Relaxed structures: Pnma BaI2(001) on P42/mnm TiO2(101)

1 cell of BaI2(001) on 2 of TiO2(101), with [010] along [10-1]; the film is strained by +3.3% and +3.1% in the plane and −2.6% along its normal. The learned potential PET-MAD placed the film on the substrate, for up to three pairs of terminations. DFT then relaxed up to 6 Å on each side of the interface, with the rest of the substrate held and the rest of the film rigid, and the same atoms of each slab alone.

The interface (8 Ba, 16 I, 64 O and 32 Ti atoms), relaxed in r2SCAN+rVV10:
120
Lattice="0 5.4581 0 -9.175 0 0 0 0 53.76" pbc="T T F"
O -8.214 1.795 6.992
O -3.626 1.795 6.992
O -7.845 4.523 6.993
O -3.257 4.523 6.993
Ti -8.947 0.342 7.797
Ti -4.359 0.342 7.797
Ti -7.109 3.07 7.797
Ti -2.522 3.07 7.797
O -5.978 1.435 8.437
O -1.391 1.435 8.437
O -5.492 4.165 8.438
O -0.904 4.165 8.438
O -8.252 0.213 9.469
O -3.664 0.213 9.469
O -7.805 2.943 9.47
O -3.218 2.943 9.47
Ti -6.774 1.361 10.149
Ti -2.187 1.361 10.149
Ti -4.694 4.089 10.147
Ti -0.107 4.089 10.147
O -5.501 2.569 10.938
O -0.913 2.569 10.938
O -5.969 5.298 10.938
O -1.381 5.298 10.938
O -7.771 1.347 11.907
O -3.183 1.347 11.907
O -8.284 4.076 11.909
O -3.697 4.076 11.909
Ti -4.588 2.554 12.675
Ti 0 2.554 12.675
Ti -6.881 5.283 12.675
Ti -2.294 5.283 12.675
O -5.485 0.998 13.431
O -0.898 0.998 13.431
O -5.983 3.727 13.431
O -1.396 3.727 13.431
O -8.277 2.507 14.404
O -3.689 2.507 14.404
O -7.779 5.237 14.404
O -3.192 5.237 14.404
Ti -4.588 0.952 15.161
Ti 0 0.952 15.161
Ti -6.881 3.681 15.161
Ti -2.294 3.681 15.161
O -5.983 2.125 15.917
O -1.396 2.125 15.917
O -5.485 4.854 15.917
O -0.898 4.854 15.917
O -8.277 0.905 16.89
O -3.689 0.905 16.89
O -7.779 3.634 16.89
O -3.192 3.634 16.89
Ti -6.881 2.078 17.646
Ti -2.294 2.078 17.646
Ti -4.588 4.807 17.646
Ti 0 4.807 17.646
O -5.983 0.522 18.403
O -1.396 0.522 18.403
O -5.485 3.251 18.403
O -0.898 3.251 18.403
O -7.779 2.032 19.376
O -3.192 2.032 19.376
O -8.277 4.761 19.376
O -3.689 4.761 19.376
Ti -6.881 0.476 20.132
Ti -2.294 0.476 20.132
Ti -4.588 3.205 20.132
Ti 0 3.205 20.132
O -5.472 1.667 20.906
O -0.889 1.667 20.889
O -6 4.389 20.894
O -1.395 4.392 20.9
O -3.67 3.192 21.843
O -7.796 0.449 21.855
O -3.173 0.444 21.878
O -8.276 3.166 21.88
Ti -4.457 1.666 22.597
Ti -7.007 4.377 22.617
Ti -9.132 1.649 22.704
Ti -2.288 4.348 22.664
O -5.532 0.101 23.282
O -1.437 2.736 23.337
O -0.851 0.005 23.352
O -5.91 2.836 23.367
O -3.242 4.328 24.339
O -8.225 1.632 24.36
O -3.722 1.556 24.358
O -7.74 4.332 24.368
Ti -4.763 5.352 24.88
Ti -6.635 2.653 25.012
Ti -2.179 2.586 25.125
Ti -0.121 5.313 25.087
O -1.351 1.154 25.692
O -0.92 3.871 25.692
O -5.848 1.253 25.879
O -5.621 4.048 25.891
I -3.206 2.804 27.852
Ba -5.518 0.037 28.263
I -8.957 0.076 28.317
I -6.541 2.774 30.115
Ba -0.835 2.801 30.483
I -3.293 0.061 31.108
I -7.911 0.041 32.806
Ba -5.402 2.768 33.337
I -1.801 2.779 33.833
I -4.362 0.047 35.254
Ba -0.758 0.058 35.746
I -7.428 2.784 36.278
I -2.835 2.787 38.012
Ba -5.343 0.061 38.546
I -8.944 0.052 39.037
I -6.386 2.782 40.459
Ba -0.813 2.773 40.952
I -3.321 0.048 41.485
I -7.919 0.052 43.15
Ba -5.512 2.778 43.933
I -1.987 2.784 44.183
I -4.413 0.047 45.943
Ba -0.777 0.055 45.858
I -7.92 2.782 46.73

The strained slab of Pnma BaI2(001) alone (8 Ba and 16 I atoms), relaxed in r2SCAN+rVV10:
24
Lattice="0 5.4581 0 -9.175 0 0 0 0 33.6" pbc="T T F"
I -3.321 2.764 7.216
I -8.991 0.036 7.999
Ba -5.347 0.032 8.09
I -6.557 2.762 9.763
Ba -0.904 2.763 10.014
I -3.31 0.035 10.803
I -7.893 0.029 12.46
Ba -5.384 2.756 12.991
I -1.782 2.767 13.487
I -4.343 0.035 14.908
Ba -0.74 0.046 15.4
I -7.41 2.772 15.932
I -2.817 2.775 17.666
Ba -5.325 0.049 18.2
I -8.925 0.04 18.691
I -6.368 2.77 20.113
Ba -0.795 2.761 20.606
I -3.302 0.036 21.139
I -7.9 0.04 22.804
Ba -5.494 2.766 23.587
I -1.969 2.772 23.837
Ba -0.759 0.043 25.512
I -4.394 0.035 25.596
I -7.902 2.77 26.384
